Relaxed surfaces of Pd5ScSe (P4/mmm)

Miller indices refer to the conventional cell with roughly a = 4.0 Å, c = 7.0 Å. A slab's termination, or an adsorbate's site, needn't be the most stable one. Unless it was free, the lattice is the bulk crystal's, which may come from another functional.

A (001) slab (20 Pd, 4 Sc and 4 Se atoms), relaxed in r2SCAN:
28
Lattice="5.6956 0 0 0 5.6956 0 0 0 29.0848" pbc="T T F"
Se 0 0 7.717
Pd 1.459 1.459 9.071
Pd 4.237 1.459 9.071
Pd 1.459 4.237 9.071
Pd 4.237 4.237 9.071
Sc 2.848 0 10.94
Sc 0 2.848 10.94
Pd 0 0 11.034
Pd 2.848 2.848 11.014
Pd 1.409 1.409 12.974
Pd 4.287 1.409 12.974
Pd 1.409 4.287 12.974
Pd 4.287 4.287 12.974
Se 2.848 2.848 14.445
Se 0 0 14.64
Pd 1.439 1.439 16.111
Pd 4.257 1.439 16.111
Pd 1.439 4.257 16.111
Pd 4.257 4.257 16.111
Pd 0 0 18.07
Sc 2.848 0 18.144
Sc 0 2.848 18.144
Pd 2.848 2.848 18.051
Pd 1.389 1.389 20.014
Pd 4.307 1.389 20.014
Pd 1.389 4.307 20.014
Pd 4.307 4.307 20.014
Se 2.848 2.848 21.368

A (001) slab with H added as an adsorbate (1 H, 40 Pd, 8 Sc and 8 Se atoms), relaxed in r2SCAN with the first 30 atoms held:
57
Lattice="5.6956 5.6956 0 -5.6956 5.6956 0 0 0 29.0848" pbc="T T F"
Se 0 0 6.467
Se 0 5.696 6.467
Pd -1.459 1.459 7.821
Pd 1.459 1.459 7.821
Pd -4.237 4.237 7.821
Pd -1.459 4.237 7.821
Pd 1.459 4.237 7.821
Pd 4.237 4.237 7.821
Pd -1.459 7.154 7.821
Pd 1.459 7.154 7.821
Sc 0 2.848 9.69
Sc -2.848 5.696 9.69
Sc 2.848 5.696 9.69
Sc 0 8.543 9.69
Pd 0 0 9.784
Pd -2.848 2.848 9.764
Pd 2.848 2.848 9.764
Pd 0 5.696 9.784
Pd -1.409 1.409 11.724
Pd 1.409 1.409 11.724
Pd -4.287 4.287 11.724
Pd -1.409 4.287 11.724
Pd 1.409 4.287 11.724
Pd 4.287 4.287 11.724
Pd -1.409 7.104 11.724
Pd 1.409 7.104 11.724
Se -2.848 2.848 13.195
Se 2.848 2.848 13.195
Se 0 0 13.39
Se 0 5.696 13.39
Pd -1.437 1.437 14.872
Pd 1.437 1.437 14.872
Pd -4.258 4.258 14.872
Pd -1.44 4.256 14.863
Pd 1.44 4.256 14.863
Pd 4.258 4.258 14.872
Pd -1.44 7.135 14.863
Pd 1.44 7.135 14.863
Pd 0 0 16.821
Pd -2.848 2.848 16.798
Pd 2.848 2.848 16.798
Pd 0 5.696 16.825
Sc 0 2.873 16.883
Sc -2.822 5.696 16.883
Sc 2.822 5.696 16.883
Sc 0 8.518 16.883
H 0 0 18.785
Pd -1.401 1.401 18.772
Pd 1.401 1.401 18.772
Pd -4.295 4.295 18.772
Pd -1.396 4.3 18.762
Pd 1.396 4.3 18.762
Pd 4.295 4.295 18.772
Pd -1.396 7.092 18.762
Pd 1.396 7.092 18.762
Se -2.848 2.848 20.148
Se 2.848 2.848 20.148

A (001) slab with H added as an adsorbate (1 H, 40 Pd, 8 Sc and 8 Se atoms), relaxed in r2SCAN with the first 30 atoms held:
57
Lattice="5.6956 5.6956 0 -5.6956 5.6956 0 0 0 29.0848" pbc="T T F"
Se 0 0 6.467
Se 0 5.696 6.467
Pd -1.459 1.459 7.821
Pd 1.459 1.459 7.821
Pd -4.237 4.237 7.821
Pd -1.459 4.237 7.821
Pd 1.459 4.237 7.821
Pd 4.237 4.237 7.821
Pd -1.459 7.154 7.821
Pd 1.459 7.154 7.821
Sc 0 2.848 9.69
Sc -2.848 5.696 9.69
Sc 2.848 5.696 9.69
Sc 0 8.543 9.69
Pd 0 0 9.784
Pd -2.848 2.848 9.764
Pd 2.848 2.848 9.764
Pd 0 5.696 9.784
Pd -1.409 1.409 11.724
Pd 1.409 1.409 11.724
Pd -4.287 4.287 11.724
Pd -1.409 4.287 11.724
Pd 1.409 4.287 11.724
Pd 4.287 4.287 11.724
Pd -1.409 7.104 11.724
Pd 1.409 7.104 11.724
Se -2.848 2.848 13.195
Se 2.848 2.848 13.195
Se 0 0 13.39
Se 0 5.696 13.39
Pd -1.434 1.438 14.871
Pd 1.434 1.438 14.871
Pd -4.254 4.259 14.864
Pd -1.437 4.259 14.867
Pd 1.437 4.259 14.867
Pd 4.254 4.259 14.864
Pd -1.443 7.135 14.863
Pd 1.443 7.135 14.863
Pd -2.843 2.855 16.802
Pd 2.843 2.855 16.802
Pd 0 5.711 16.836
Pd 0 11.367 16.842
Sc 0 2.854 16.898
Sc -2.843 5.706 16.886
Sc 2.843 5.706 16.886
Sc 0 8.538 16.862
Pd -4.274 4.279 18.828
Pd -1.399 4.328 18.765
Pd 1.399 4.328 18.765
Pd 4.274 4.279 18.828
Pd -4.306 7.074 18.753
Pd -1.404 7.113 18.789
Pd 1.404 7.113 18.789
Pd 4.306 7.074 18.753
H 0 8.885 19.02
Se -2.756 2.831 20.167
Se 2.756 2.831 20.167

A (001) slab with CO added as an adsorbate (1 C, 1 O, 40 Pd, 8 Sc and 8 Se atoms), relaxed in r2SCAN with the first 30 atoms held:
58
Lattice="5.6956 5.6956 0 -5.6956 5.6956 0 0 0 29.0848" pbc="T T F"
Se 0 0 6.467
Se 0 5.696 6.467
Pd -1.459 1.459 7.821
Pd 1.459 1.459 7.821
Pd -4.237 4.237 7.821
Pd -1.459 4.237 7.821
Pd 1.459 4.237 7.821
Pd 4.237 4.237 7.821
Pd -1.459 7.154 7.821
Pd 1.459 7.154 7.821
Sc 0 2.848 9.69
Sc -2.848 5.696 9.69
Sc 2.848 5.696 9.69
Sc 0 8.543 9.69
Pd 0 0 9.784
Pd -2.848 2.848 9.764
Pd 2.848 2.848 9.764
Pd 0 5.696 9.784
Pd -1.409 1.409 11.724
Pd 1.409 1.409 11.724
Pd -4.287 4.287 11.724
Pd -1.409 4.287 11.724
Pd 1.409 4.287 11.724
Pd 4.287 4.287 11.724
Pd -1.409 7.104 11.724
Pd 1.409 7.104 11.724
Se -2.848 2.848 13.195
Se 2.848 2.848 13.195
Se 0 0 13.39
Se 0 5.696 13.39
Pd -1.438 4.254 14.873
Pd 1.438 4.254 14.874
Pd -4.255 7.134 14.877
Pd -1.439 7.133 14.873
Pd 1.439 7.132 14.873
Pd 4.255 7.134 14.876
Pd -1.44 9.949 14.877
Pd 1.44 9.949 14.877
Pd -0.001 5.692 16.843
Pd -2.848 8.54 16.819
Pd 2.848 8.539 16.819
Pd -0.001 11.388 16.793
Sc -0.001 2.874 16.881
Sc -2.818 5.691 16.879
Sc 2.817 5.691 16.879
Sc -0.001 8.51 16.878
Pd -1.409 4.283 18.766
Pd 1.408 4.283 18.766
Pd -4.315 7.072 18.802
Pd -1.41 7.101 18.766
Pd 1.408 7.101 18.766
Pd 4.313 7.071 18.801
Pd -1.381 10.006 18.796
Pd 1.38 10.006 18.796
C 0.001 0.017 19.836
Se -2.847 8.542 20.181
Se 2.845 8.541 20.181
O 5.695 5.695 21.016
